Relaxed point defects in La2W2O9 (P-1)

Each is one defect in a periodic cell, named by the atoms that it adds and removes. Nearby atoms may have rearranged, and its site needn't be the most stable one. Unless it was free, the lattice is the bulk crystal's, which may come from another functional.

One interstitial C atom (CLa12O54W12, charge +4), loosely relaxed in r2SCAN:
79
Lattice="-6.431 7.2459 -0.0226 -7.8719 -2.4204 -6.8572 -6.8417 -4.8847 6.8555" pbc="T T T"
O -12.827 3.662 -6.189
O -7.614 -1.118 -5.309
La -9.967 -0.665 -5.312
La -13.572 1.425 -5.078
W -12.648 5.044 -5.003
O -11.035 1.62 -4.845
O -15.483 3.14 -4.541
O -5.321 -0.718 -4.055
O -12.201 -0.755 -3.834
O -13.103 4.21 -3.472
O -15.397 0.735 -3.27
O -8.41 0.659 -3.223
O -9.556 -1.775 -3.039
O -12.992 1.655 -2.337
O -6.07 1.71 -2.339
O -11.007 -4.099 -1.983
La -4.769 -1.79 -2.025
W -9.096 -0.401 -2
O -17.805 0.425 -2.042
O -10.239 3.08 -1.953
La -14.968 3.237 -1.872
La -7.728 3.72 -1.938
W -15.828 -0.244 -1.827
O -10.684 0.393 -1.756
O -3.773 0.448 -1.818
La -12.107 -1.86 -1.574
O -14.405 -1.284 -1.491
O -7.193 -1.163 -1.478
W -12.27 -5.284 -1.404
W -4.601 2.104 -1.369
W -11.659 2.202 -1.269
O -5.557 3.646 -0.671
O -12.512 3.689 -0.655
O -13.23 -3.777 -0.632
O -15.664 1.132 -0.612
O -9.666 -1.778 -0.524
O -9.089 5.645 -0.519
C -7.049 -0.429 -0.427
O -16.83 -1.428 -0.279
O -8.037 0.403 -0.236
O -12.062 -5.918 0.312
O -5.999 -0.605 0.282
O -11.396 1.517 0.396
O -4.371 1.71 0.451
O -8.529 -3.692 0.631
O -15.669 -3.587 0.647
O -8.057 3.588 0.61
O -12.545 -1.288 0.687
W -9.47 -2.177 1.347
W -8.989 5.102 1.259
W -16.617 -2.087 1.438
O -3.557 -0.502 1.625
O -13.734 1.126 1.586
O -10.29 -0.5 1.711
La -16.222 1.638 1.686
O -6.677 1.478 1.762
La -13.387 -3.584 1.885
W -12.294 0.088 1.885
La -9.146 1.697 1.909
O -10.303 4.038 1.903
O -10.765 -3.24 1.994
W -5.225 0.455 2.026
La -12.768 3.456 1.974
O -17.515 -0.537 2.089
O -15.147 -1.76 2.442
O -8.034 -1.787 2.358
O -11.435 1.533 2.875
O -5.716 -0.635 3.334
O -8.276 -4.186 3.44
O -12.659 -0.768 3.397
O -15.842 0.736 3.894
O -8.779 0.71 4.052
O -5.855 -3.186 4.426
O -10.162 -1.685 4.844
W -8.605 -5.042 4.964
La -7.603 -1.343 4.991
La -11.15 0.668 5.153
O -13.569 1.206 5.218
O -8.383 -3.668 6.156

One interstitial C atom (CLa12O54W12), loosely relaxed in r2SCAN:
79
Lattice="-6.431 7.2459 -0.0226 -7.8719 -2.4204 -6.8572 -6.8417 -4.8847 6.8555" pbc="T T T"
O -12.72 3.591 -6.22
O -7.578 -1.3 -5.28
La -9.984 -0.735 -5.135
La -13.582 1.259 -4.994
W -12.532 4.946 -5.015
O -11.014 1.608 -4.866
O -15.322 3.121 -4.473
O -12.356 -0.73 -4.115
O -5.275 -0.83 -3.974
O -12.91 4.086 -3.501
O -15.468 0.638 -3.372
O -8.428 0.595 -3.378
O -9.632 -1.715 -2.91
O -6.021 1.731 -2.479
O -13.074 1.686 -2.379
La -11.915 -1.859 -2.063
O -10.907 -4.182 -2.028
O -3.727 0.445 -2.013
O -10.321 3.165 -2.013
La -8.369 -3.713 -1.858
W -15.831 -0.264 -1.861
W -8.801 -0.265 -1.853
O -10.797 0.417 -1.896
La -7.718 3.643 -1.914
La -4.916 -1.761 -1.768
O -17.834 0.377 -1.848
O -14.368 -1.281 -1.62
O -7.344 -1.284 -1.584
W -12.241 -5.225 -1.381
W -11.592 2.047 -1.384
W -4.568 2.058 -1.45
O -13.135 -3.686 -0.677
O -12.59 3.592 -0.703
O -15.64 1.037 -0.589
O -8.609 1.035 -0.6
O -5.501 3.52 -0.623
O -16.699 -1.661 -0.389
O -9.752 -1.628 -0.434
O -9.144 5.777 -0.367
C -12.46 -0.801 0.209
O -4.342 1.41 0.28
O -12.089 -5.754 0.413
O -11.327 1.723 0.428
O -5.513 -1.167 0.569
O -7.973 3.675 0.626
O -15.585 -3.685 0.678
O -8.577 -3.619 0.655
O -13.015 -1.441 1.135
W -9.545 -2.122 1.348
W -16.549 -2.176 1.404
W -8.906 5.181 1.37
O -13.786 1.288 1.537
O -6.76 1.254 1.461
La -6.281 -3.509 1.814
O -17.377 -0.517 1.845
O -10.449 -0.487 1.799
W -5.335 0.209 1.754
La -16.212 1.678 1.761
La -9.149 1.726 1.756
La -13.392 -3.862 1.905
W -12.314 0.369 1.942
O -10.834 -3.233 1.963
O -3.348 -0.462 1.97
O -10.192 4.076 1.999
O -8.121 -1.708 2.378
O -15.181 -1.83 2.513
O -11.455 1.755 2.916
O -5.753 -0.657 3.274
O -8.136 -4.209 3.472
O -12.688 -0.497 3.555
O -15.808 0.702 3.982
O -8.825 0.72 3.977
O -5.805 -3.119 4.431
O -10.125 -1.7 4.814
W -8.574 -5.044 4.992
La -7.572 -1.253 5.005
La -11.157 0.638 5.118
O -13.579 1.21 5.406
O -8.43 -3.668 6.197

One interstitial C atom (CLa12O54W12, charge -2), loosely relaxed in r2SCAN:
79
Lattice="-6.431 7.2459 -0.0226 -7.8719 -2.4204 -6.8572 -6.8417 -4.8847 6.8555" pbc="T T T"
O -12.729 3.694 -6.261
O -7.564 -1.208 -5.294
La -9.976 -0.705 -5.037
La -13.593 1.254 -4.969
W -12.55 5.017 -5.009
O -11.047 1.657 -4.838
O -15.342 3.057 -4.434
O -12.282 -0.769 -3.962
O -5.293 -0.779 -3.964
O -12.955 4.123 -3.512
O -15.506 0.613 -3.371
O -8.441 0.578 -3.38
O -9.644 -1.712 -2.879
O -13.141 1.698 -2.365
O -6.047 1.7 -2.361
O -10.958 -4.12 -2.001
O -10.814 0.463 -1.977
O -10.344 3.172 -1.978
W -15.869 -0.261 -1.86
O -17.873 0.38 -1.884
O -3.758 0.446 -1.871
La -8.418 -3.645 -1.817
La -4.933 -1.745 -1.751
W -8.816 -0.255 -1.813
La -7.822 3.56 -1.804
La -11.968 -1.749 -1.748
O -14.399 -1.269 -1.59
O -7.346 -1.252 -1.558
W -12.249 -5.221 -1.363
W -11.649 2.047 -1.385
W -4.582 2.081 -1.349
O -8.606 1.171 -0.682
O -12.573 3.599 -0.66
O -13.173 -3.699 -0.623
O -15.695 1.044 -0.598
O -5.556 3.587 -0.628
O -9.802 -1.495 -0.454
O -16.762 -1.625 -0.36
O -9.13 5.653 -0.372
O -12.037 -5.756 0.405
O -11.455 1.486 0.352
O -4.284 1.602 0.41
O -5.381 -0.969 0.504
O -8.614 -3.666 0.591
O -12.646 -1.185 0.642
O -15.622 -3.661 0.708
O -7.988 3.629 0.669
W -16.571 -2.147 1.412
W -9.555 -2.141 1.396
W -8.942 5.127 1.41
O -7.953 -0.795 1.49
O -6.636 1.423 1.549
O -13.816 1.225 1.577
La -9.118 1.514 1.734
W -5.29 0.247 1.846
La -16.21 1.684 1.764
La -13.345 -3.657 1.917
O -17.398 -0.502 1.904
O -3.293 -0.461 1.925
W -12.388 0.116 1.901
La -12.832 3.56 1.863
O -10.893 -3.296 1.973
O -10.521 -0.478 1.98
O -10.249 4.04 1.999
O -15.14 -1.795 2.459
C -8.118 -1.705 2.553
O -11.555 1.63 2.871
O -5.688 -0.666 3.331
O -12.843 -0.715 3.426
O -8.226 -4.247 3.527
O -15.892 0.689 4.008
O -8.854 0.701 4.023
O -5.835 -3.154 4.495
O -10.149 -1.687 4.901
W -8.614 -5.107 5.043
La -7.561 -1.273 5.035
La -11.186 0.631 5.054
O -13.591 1.122 5.325
O -8.413 -3.783 6.285

One interstitial C atom (CLa12O54W12, charge -1, atomic moments summing to 0.8 μB), loosely relaxed in r2SCAN:
79
Lattice="-6.431 7.2459 -0.0226 -7.8719 -2.4204 -6.8572 -6.8417 -4.8847 6.8555" pbc="T T T"
O -12.738 3.674 -6.235
O -7.575 -1.213 -5.285
La -9.984 -0.712 -5.054
La -13.581 1.26 -4.977
W -12.561 5.012 -4.997
O -11.04 1.65 -4.827
O -15.34 3.074 -4.436
O -12.286 -0.756 -3.977
O -5.293 -0.784 -3.965
O -12.962 4.133 -3.49
O -15.489 0.623 -3.36
O -8.444 0.6 -3.371
O -9.65 -1.701 -2.877
O -13.126 1.707 -2.363
O -6.047 1.698 -2.366
O -10.949 -4.122 -1.985
O -10.353 3.172 -1.979
W -15.863 -0.257 -1.855
O -17.866 0.378 -1.891
O -10.822 0.449 -1.931
O -3.751 0.446 -1.892
La -8.419 -3.643 -1.822
La -11.987 -1.755 -1.777
W -8.821 -0.243 -1.824
La -7.812 3.566 -1.807
La -4.939 -1.735 -1.742
O -14.404 -1.271 -1.565
O -7.368 -1.259 -1.542
W -12.242 -5.226 -1.362
W -11.648 2.054 -1.37
W -4.576 2.077 -1.368
O -8.623 1.152 -0.656
O -13.182 -3.707 -0.627
O -15.696 1.051 -0.589
O -12.58 3.588 -0.631
O -5.54 3.587 -0.639
O -9.824 -1.536 -0.458
O -16.772 -1.633 -0.362
O -9.119 5.68 -0.364
O -12.049 -5.771 0.402
O -11.437 1.508 0.385
O -4.279 1.59 0.392
O -5.396 -0.988 0.519
O -12.624 -1.165 0.621
O -15.628 -3.666 0.707
O -8.623 -3.624 0.652
O -7.981 3.64 0.666
W -16.579 -2.143 1.416
W -9.632 -2.145 1.356
W -8.933 5.14 1.408
O -7.94 -0.841 1.495
O -6.646 1.417 1.535
O -13.809 1.224 1.569
La -9.117 1.576 1.747
W -5.295 0.253 1.841
La -16.224 1.669 1.775
La -13.383 -3.676 1.909
O -10.946 -3.295 1.929
O -17.405 -0.505 1.908
O -3.307 -0.467 1.942
W -12.394 0.122 1.887
La -12.746 3.511 1.893
O -10.49 -0.498 1.959
O -10.229 4.023 1.997
O -15.137 -1.79 2.446
C -8.109 -1.676 2.526
O -11.539 1.614 2.88
O -5.709 -0.645 3.332
O -12.829 -0.721 3.403
O -8.216 -4.244 3.506
O -15.887 0.688 4.01
O -8.838 0.705 4.012
O -5.822 -3.15 4.476
O -10.147 -1.694 4.856
W -8.603 -5.1 5.027
La -7.546 -1.276 5.076
La -11.175 0.627 5.078
O -13.583 1.125 5.311
O -8.403 -3.765 6.26

One interstitial C atom (CLa12O54W12, charge +1, atomic moments summing to 0.8 μB), loosely relaxed in r2SCAN:
79
Lattice="-6.431 7.2459 -0.0226 -7.8719 -2.4204 -6.8572 -6.8417 -4.8847 6.8555" pbc="T T T"
O -12.788 3.631 -6.143
O -7.536 -1.136 -5.401
La -9.909 -0.708 -5.153
La -13.576 1.356 -5.063
W -12.567 5.074 -5.025
O -11.016 1.619 -4.883
O -15.428 3.164 -4.519
O -12.342 -0.725 -3.928
O -15.426 0.64 -3.415
O -8.314 0.577 -3.352
O -13.044 4.36 -3.441
O -9.53 -1.705 -2.972
O -13.092 1.775 -2.452
O -6.008 1.711 -2.388
O -10.327 3.156 -2.066
O -10.982 -4.094 -2.049
O -17.832 0.401 -1.997
O -10.82 0.439 -2.043
La -4.864 -1.721 -1.935
W -15.832 -0.211 -1.896
W -9.017 -0.139 -1.883
O -3.734 0.449 -1.906
La -7.778 3.547 -1.899
La -8.51 -3.723 -1.85
La -11.994 -1.782 -1.64
O -14.381 -1.202 -1.517
W -12.241 -5.24 -1.41
W -4.564 2.074 -1.362
W -11.679 2.153 -1.401
O -7.339 -1.029 -1.087
O -15.679 1.189 -0.714
O -8.708 1.203 -0.675
O -12.506 3.665 -0.702
O -13.168 -3.731 -0.636
O -5.534 3.589 -0.645
O -9.772 -1.595 -0.549
O -9.182 5.653 -0.443
O -16.772 -1.522 -0.338
C -7.349 -1.146 0.239
O -12.008 -5.85 0.323
O -11.463 1.462 0.284
O -4.376 1.533 0.398
O -8.43 -3.689 0.611
O -7.97 3.65 0.627
O -15.615 -3.62 0.667
O -12.564 -1.287 0.688
O -6.082 -1.147 0.709
W -9.227 -2.017 1.287
W -8.955 5.106 1.31
W -16.573 -2.111 1.41
O -13.751 1.1 1.571
O -6.737 1.28 1.559
O -10.665 -3.186 1.723
La -16.185 1.744 1.685
La -13.234 -3.534 1.844
O -10.304 -0.482 1.805
O -3.53 -0.527 1.766
La -9.15 1.652 1.756
W -12.291 0.087 1.878
La -12.751 3.487 1.921
O -10.251 4.003 1.924
O -17.443 -0.511 1.97
W -5.28 0.334 2.009
O -15.124 -1.781 2.447
O -8.06 -1.897 2.663
O -12.09 -5.579 2.811
O -11.455 1.571 2.841
O -12.68 -0.752 3.402
O -8.163 -4.32 3.474
O -5.705 -0.585 3.47
O -15.886 0.687 3.954
O -8.788 0.718 4.014
O -5.826 -3.161 4.44
O -10.117 -1.673 4.929
W -8.586 -5.133 4.994
La -7.585 -1.265 5.045
La -11.146 0.646 5.108
O -13.586 1.073 5.308
O -8.398 -3.792 6.229

One interstitial C atom (CLa12O54W12, charge +3, atomic moments summing to 0.9 μB), loosely relaxed in r2SCAN:
79
Lattice="-6.431 7.2459 -0.0226 -7.8719 -2.4204 -6.8572 -6.8417 -4.8847 6.8555" pbc="T T T"
O -12.799 3.648 -6.204
O -7.58 -1.135 -5.384
La -9.936 -0.67 -5.246
La -13.572 1.411 -5.062
W -12.624 5.037 -5.025
O -11.048 1.631 -4.87
O -15.464 3.128 -4.559
O -5.329 -0.724 -4.047
O -12.197 -0.746 -3.835
O -13.102 4.209 -3.502
O -8.528 0.579 -3.42
O -15.415 0.732 -3.279
O -9.507 -1.842 -3.041
O -13.006 1.683 -2.366
O -6.095 1.699 -2.321
O -10.985 -4.108 -1.996
La -4.781 -1.819 -2.006
W -9.075 -0.413 -2
O -17.805 0.422 -2.036
O -10.241 3.121 -1.923
La -14.931 3.292 -1.871
La -7.746 3.724 -1.936
W -15.819 -0.242 -1.826
O -3.786 0.443 -1.81
O -10.677 0.464 -1.731
La -12.042 -1.834 -1.58
O -14.385 -1.275 -1.516
O -7.183 -1.158 -1.471
W -12.258 -5.269 -1.408
W -4.613 2.098 -1.359
W -11.647 2.154 -1.281
O -5.566 3.644 -0.666
O -12.518 3.678 -0.666
O -13.209 -3.765 -0.634
O -15.643 1.129 -0.617
O -9.714 -1.782 -0.492
O -9.095 5.641 -0.513
C -7.048 -0.438 -0.4
O -16.82 -1.418 -0.284
O -8.043 0.373 -0.214
O -12.027 -5.901 0.312
O -6.003 -0.62 0.312
O -11.433 1.552 0.438
O -4.372 1.709 0.455
O -8.536 -3.694 0.646
O -15.671 -3.58 0.612
O -8.069 3.574 0.607
O -12.553 -1.241 0.673
W -8.985 5.096 1.263
W -9.49 -2.171 1.352
W -16.607 -2.097 1.426
O -3.549 -0.503 1.638
O -13.76 1.137 1.621
O -10.303 -0.491 1.749
La -16.232 1.654 1.689
O -6.678 1.476 1.768
La -13.422 -3.627 1.907
W -12.308 0.103 1.89
La -9.158 1.696 1.914
La -12.769 3.459 1.941
O -10.301 4.045 1.923
O -10.784 -3.24 1.999
W -5.217 0.459 2.024
O -17.499 -0.532 2.078
O -15.144 -1.764 2.439
O -8.039 -1.775 2.355
O -11.447 1.543 2.9
O -5.7 -0.63 3.337
O -12.664 -0.773 3.397
O -8.276 -4.162 3.461
O -15.845 0.746 3.894
O -8.774 0.702 4.049
O -5.845 -3.174 4.421
O -10.169 -1.698 4.847
W -8.609 -5.037 4.976
La -7.587 -1.342 4.977
La -11.144 0.658 5.146
O -13.573 1.205 5.222
O -8.391 -3.679 6.176

One interstitial F atom (FLa12O54W12, charge -1), loosely relaxed in r2SCAN:
79
Lattice="-6.431 7.2459 -0.0226 -7.8719 -2.4204 -6.8572 -6.8417 -4.8847 6.8555" pbc="T T T"
O -12.879 3.379 -5.952
O -7.718 -1.306 -5.198
La -10.011 -0.658 -5.07
La -13.551 1.241 -5
W -12.657 4.978 -5.035
O -10.971 1.65 -4.77
O -15.374 3.07 -4.369
O -12.326 -0.774 -3.99
O -15.298 0.557 -3.378
O -12.952 4.285 -3.389
O -8.415 0.68 -3.336
O -9.674 -1.649 -2.846
O -6.036 1.727 -2.42
O -13.082 1.759 -2.393
O -11.045 -4.1 -2.167
O -17.672 0.479 -2.117
O -10.338 3.186 -1.998
W -15.789 -0.255 -1.869
O -10.843 0.42 -1.854
O -3.772 0.461 -1.888
La -8.475 -3.616 -1.821
La -11.986 -1.821 -1.759
La -4.98 -1.695 -1.791
W -8.84 -0.189 -1.833
La -7.795 3.613 -1.82
O -14.385 -1.35 -1.502
O -7.39 -1.203 -1.503
W -12.287 -5.268 -1.445
W -11.636 2.089 -1.371
W -4.584 2.133 -1.401
O -13.303 -3.817 -0.693
O -5.57 3.607 -0.686
O -15.588 1.039 -0.605
O -8.667 1.142 -0.59
O -12.566 3.618 -0.646
O -9.762 -1.652 -0.367
O -16.816 -1.579 -0.358
O -9.091 5.709 -0.372
O -19.104 0.727 -0.119
F -11.191 -4.535 0.269
O -11.442 1.572 0.409
O -4.357 1.617 0.372
O -5.441 -1.087 0.563
O -15.608 -3.603 0.683
O -8.551 -3.625 0.713
O -12.507 -1.272 0.726
O -7.956 3.669 0.67
W -16.567 -2.106 1.419
W -9.485 -2.11 1.443
W -8.915 5.179 1.408
O -6.755 1.213 1.503
O -13.747 1.147 1.574
La -13.305 -3.552 1.816
W -5.301 0.214 1.839
La -16.15 1.654 1.77
La -9.153 1.728 1.818
La -12.726 3.564 1.825
O -17.457 -0.493 1.873
O -10.305 -0.421 1.851
O -3.295 -0.423 1.893
W -12.292 0.136 1.915
O -10.22 4.053 1.953
O -10.698 -3.098 2.296
O -15.115 -1.703 2.421
O -8.023 -1.723 2.425
O -12.149 -5.605 2.591
O -11.476 1.606 2.912
O -5.718 -0.643 3.343
O -12.714 -0.689 3.431
O -8.196 -4.246 3.497
O -15.903 0.71 4.021
O -8.785 0.699 4.015
O -5.764 -3.121 4.259
O -10.131 -1.63 4.893
W -8.615 -5.068 5.032
La -7.596 -1.269 4.984
La -11.169 0.836 5.255
O -13.579 1.174 5.321
O -8.418 -3.701 6.223

One interstitial F atom (FLa12O54W12, charge +1), loosely relaxed in r2SCAN:
79
Lattice="-6.431 7.2459 -0.0226 -7.8719 -2.4204 -6.8572 -6.8417 -4.8847 6.8555" pbc="T T T"
O -12.72 3.683 -6.253
O -7.542 -1.209 -5.285
La -9.954 -0.727 -5.113
La -13.541 1.244 -5.01
O -11.046 1.602 -5.028
W -12.532 5.008 -5.01
O -15.295 3.099 -4.472
O -12.303 -0.78 -4.049
O -5.228 -0.794 -3.996
O -12.922 4.139 -3.501
O -15.417 0.62 -3.405
O -8.401 0.585 -3.402
O -9.642 -1.713 -2.873
O -5.99 1.735 -2.454
O -13.039 1.689 -2.414
O -10.915 -4.134 -2.026
O -3.702 0.434 -1.958
O -10.308 3.158 -2.042
La -8.369 -3.704 -1.877
La -11.945 -1.782 -1.89
W -15.832 -0.258 -1.909
W -8.781 -0.251 -1.87
O -17.825 0.387 -1.906
O -10.778 0.412 -1.913
La -4.902 -1.75 -1.78
La -7.737 3.622 -1.789
O -14.409 -1.32 -1.598
O -7.339 -1.283 -1.564
W -12.212 -5.22 -1.377
W -4.534 2.049 -1.429
W -11.578 2.052 -1.402
O -8.562 1.1 -0.659
O -12.545 3.559 -0.673
O -5.478 3.571 -0.672
O -13.109 -3.678 -0.636
O -15.631 1.053 -0.648
O -16.826 -1.659 -0.442
O -9.744 -1.563 -0.391
O -9.07 5.671 -0.402
O -4.339 1.475 0.325
O -12 -5.774 0.395
F -12.419 -0.939 0.386
O -11.269 1.582 0.38
O -8.569 -3.599 0.646
O -5.467 -1.176 0.594
O -15.552 -3.644 0.684
O -7.909 3.633 0.66
W -16.571 -2.149 1.3
W -9.535 -2.117 1.36
O -13.655 1.375 1.426
W -8.878 5.156 1.374
O -14.81 -1.072 1.459
O -6.717 1.215 1.497
La -16.12 1.58 1.718
La -9.073 1.692 1.714
La -6.296 -3.444 1.818
W -5.278 0.19 1.806
La -13.328 -3.763 1.895
O -17.379 -0.578 1.934
O -10.396 -0.464 1.868
O -3.288 -0.472 1.898
W -12.251 0.375 1.893
O -10.839 -3.213 1.952
O -10.162 4.036 1.981
O -8.093 -1.711 2.389
O -15.105 -1.916 2.635
O -11.486 1.695 2.899
O -5.685 -0.695 3.314
O -12.758 -0.635 3.263
O -8.143 -4.223 3.45
O -15.811 0.686 3.966
O -8.822 0.721 3.951
O -5.799 -3.122 4.464
O -10.092 -1.708 4.827
W -8.546 -5.08 4.963
La -7.541 -1.269 4.992
La -11.134 0.626 5.129
O -13.529 1.138 5.264
O -8.377 -3.754 6.212

One interstitial F atom (FLa12O54W12, charge +3), loosely relaxed in r2SCAN:
79
Lattice="-6.431 7.2459 -0.0226 -7.8719 -2.4204 -6.8572 -6.8417 -4.8847 6.8555" pbc="T T T"
O -12.802 3.596 -6.241
O -7.566 -1.205 -5.392
La -10.038 -0.74 -5.185
W -12.574 4.991 -5.062
La -13.637 1.222 -5.037
O -11.028 1.641 -4.929
O -15.396 3.029 -4.456
O -12.392 -0.772 -4.111
O -5.29 -0.788 -4.072
O -8.481 0.621 -3.473
O -12.974 4.185 -3.532
O -15.504 0.446 -3.362
O -9.674 -1.685 -2.95
O -13.13 1.736 -2.517
O -6.101 1.673 -2.481
O -10.966 -4.188 -2.061
O -10.417 3.157 -2.056
La -11.922 -1.813 -2.022
O -17.859 0.295 -2.007
O -10.852 0.415 -1.955
O -3.774 0.434 -2.047
La -8.409 -3.634 -1.928
W -8.848 -0.211 -1.936
La -7.858 3.512 -1.892
La -4.991 -1.739 -1.777
W -16.072 -0.125 -1.776
O -7.395 -1.211 -1.612
W -11.693 2.034 -1.458
W -4.643 2.007 -1.462
W -12.332 -5.158 -1.403
O -14.371 -1.178 -1.272
O -13.237 -3.713 -0.734
O -15.639 1.181 -0.694
O -8.665 1.163 -0.733
O -5.595 3.513 -0.693
O -12.657 3.568 -0.733
O -16.803 -1.624 -0.561
O -13.41 -0.311 -0.645
O -9.777 -1.57 -0.474
O -9.18 5.747 -0.383
O -12.037 -5.827 0.27
O -4.429 1.396 0.266
O -12.728 -1.066 0.421
O -11.481 1.571 0.353
O -15.679 -3.659 0.522
O -8.657 -3.628 0.62
O -5.574 -1.241 0.639
O -8.029 3.637 0.602
W -16.588 -2.161 1.29
W -9.609 -2.125 1.282
O -6.818 1.198 1.443
W -8.98 5.149 1.366
O -13.843 1.214 1.573
La -9.171 1.693 1.601
La -6.366 -3.511 1.729
O -17.41 -0.504 1.722
O -10.497 -0.481 1.777
W -5.4 0.163 1.804
La -16.273 1.713 1.803
La -13.446 -3.74 1.875
O -10.948 -3.196 1.869
W -12.341 0.327 1.943
O -3.404 -0.503 1.965
O -10.246 3.994 1.954
O -15.17 -1.831 2.339
O -8.191 -1.732 2.336
O -11.533 1.653 2.906
O -12.782 -0.71 3.315
O -5.834 -0.631 3.359
O -8.216 -4.199 3.488
F -8.69 0.553 3.868
O -15.904 0.67 3.961
O -5.833 -3.224 4.392
O -10.206 -1.708 4.814
La -7.712 -1.615 4.922
W -8.632 -5.131 4.968
La -11.293 0.56 5.183
O -13.622 1.095 5.271
O -8.456 -3.749 6.18

One interstitial F atom (FLa12O54W12, atomic moments summing to 0.9 μB), loosely relaxed in r2SCAN:
79
Lattice="-6.431 7.2459 -0.0226 -7.8719 -2.4204 -6.8572 -6.8417 -4.8847 6.8555" pbc="T T T"
O -12.832 3.355 -5.939
O -7.601 -1.278 -5.317
La -9.974 -0.692 -5.081
La -13.571 1.227 -4.978
W -12.585 4.921 -4.993
O -10.951 1.638 -4.762
O -15.359 3.088 -4.38
O -12.304 -0.757 -3.994
O -8.379 0.638 -3.366
O -12.983 4.286 -3.371
O -15.421 0.597 -3.335
O -9.655 -1.654 -2.854
O -13.082 1.743 -2.404
O -6.033 1.703 -2.415
O -11.075 -4.075 -2.242
O -10.346 3.202 -2.008
O -10.814 0.437 -1.877
O -17.767 0.467 -1.852
O -3.759 0.457 -1.892
La -8.469 -3.622 -1.806
La -11.977 -1.737 -1.768
W -15.806 -0.265 -1.817
W -8.815 -0.193 -1.843
La -7.806 3.615 -1.812
La -4.961 -1.682 -1.744
W -12.332 -5.149 -1.507
O -14.385 -1.337 -1.521
O -7.377 -1.208 -1.486
W -11.633 2.091 -1.384
W -4.588 2.113 -1.392
O -13.322 -3.805 -0.672
O -12.577 3.613 -0.664
O -5.571 3.586 -0.677
O -15.562 1.026 -0.57
O -8.643 1.158 -0.623
O -16.793 -1.627 -0.374
O -9.761 -1.643 -0.38
O -9.101 5.709 -0.361
O -19.242 0.737 -0.165
F -11.195 -4.59 0.224
O -11.438 1.571 0.39
O -4.35 1.589 0.373
O -5.457 -1.11 0.608
O -15.593 -3.617 0.688
O -8.551 -3.616 0.706
O -12.516 -1.261 0.717
O -7.953 3.67 0.677
W -16.543 -2.146 1.409
W -9.491 -2.104 1.432
W -8.912 5.176 1.417
O -6.742 1.238 1.524
O -13.741 1.159 1.575
O -17.452 -0.477 1.804
O -10.309 -0.421 1.84
La -16.138 1.665 1.783
La -9.147 1.721 1.787
La -12.724 3.568 1.797
La -13.278 -3.57 1.878
O -3.299 -0.427 1.905
W -12.294 0.14 1.908
W -5.295 0.22 1.854
O -10.205 4.043 1.984
O -10.707 -3.104 2.27
O -15.129 -1.71 2.441
O -8.035 -1.711 2.425
O -12.114 -5.63 2.62
O -11.467 1.607 2.909
O -12.707 -0.696 3.427
O -5.724 -0.595 3.375
O -8.18 -4.245 3.501
O -15.894 0.709 4.028
O -8.847 0.744 4.022
O -5.78 -3.053 4.197
O -10.143 -1.64 4.886
W -8.605 -5.068 5.032
La -7.648 -1.259 4.955
La -11.198 0.743 5.214
O -13.583 1.161 5.337
O -8.411 -3.69 6.215

One interstitial F atom (FLa12O54W12, charge +2, atomic moments summing to 0.8 μB), loosely relaxed in r2SCAN:
79
Lattice="-6.431 7.2459 -0.0226 -7.8719 -2.4204 -6.8572 -6.8417 -4.8847 6.8555" pbc="T T T"
O -12.656 3.661 -6.257
O -7.523 -1.247 -5.259
La -9.947 -0.776 -5.117
O -11.14 1.519 -5.146
La -13.6 1.207 -4.992
W -12.5 4.981 -5.019
O -15.292 3.106 -4.473
O -12.306 -0.786 -4.047
O -5.188 -0.825 -3.986
O -12.872 4.112 -3.51
O -15.43 0.636 -3.374
O -8.401 0.671 -3.414
O -9.623 -1.689 -2.883
O -5.974 1.731 -2.474
O -13.045 1.682 -2.407
O -10.298 3.148 -2.069
O -10.913 -4.134 -2.018
O -3.681 0.429 -1.964
La -8.354 -3.662 -1.888
La -11.954 -1.771 -1.885
W -15.86 -0.262 -1.901
W -8.767 -0.209 -1.895
O -17.842 0.367 -1.872
O -10.77 0.418 -1.933
La -4.879 -1.754 -1.759
La -7.727 3.617 -1.729
O -14.457 -1.355 -1.563
O -7.323 -1.245 -1.613
W -12.211 -5.218 -1.376
W -4.533 2.037 -1.426
W -11.579 2.055 -1.414
O -8.556 1.121 -0.665
O -5.493 3.548 -0.669
O -12.529 3.57 -0.683
O -13.115 -3.697 -0.621
O -15.667 0.995 -0.593
O -16.912 -1.759 -0.479
O -9.722 -1.529 -0.399
O -9.065 5.666 -0.386
O -4.347 1.439 0.321
O -12.003 -5.761 0.422
F -12.449 -0.979 0.409
O -11.29 1.561 0.365
O -8.557 -3.58 0.635
O -5.471 -1.182 0.606
O -7.917 3.62 0.679
O -15.498 -3.559 0.805
W -16.71 -2.21 1.247
W -9.523 -2.09 1.344
O -13.686 1.355 1.421
W -8.889 5.159 1.389
O -14.758 -1.063 1.472
O -6.73 1.217 1.512
La -16.133 1.68 1.737
La -9.092 1.686 1.713
La -6.287 -3.427 1.807
W -5.289 0.191 1.81
La -13.229 -3.867 1.908
O -10.814 -3.214 1.938
O -17.284 -0.584 1.942
O -10.416 -0.467 1.874
O -3.294 -0.48 1.921
W -12.266 0.378 1.886
O -10.165 4.03 1.993
O -8.088 -1.681 2.373
O -15.127 -1.741 2.552
O -11.502 1.707 2.88
O -5.688 -0.688 3.326
O -12.78 -0.613 3.269
O -8.117 -4.197 3.46
O -8.836 0.724 3.941
O -15.772 0.703 3.97
O -5.782 -3.114 4.45
O -10.1 -1.718 4.823
W -8.529 -5.061 4.967
La -7.544 -1.277 4.951
La -11.168 0.607 5.083
O -13.523 1.158 5.31
O -8.366 -3.718 6.215
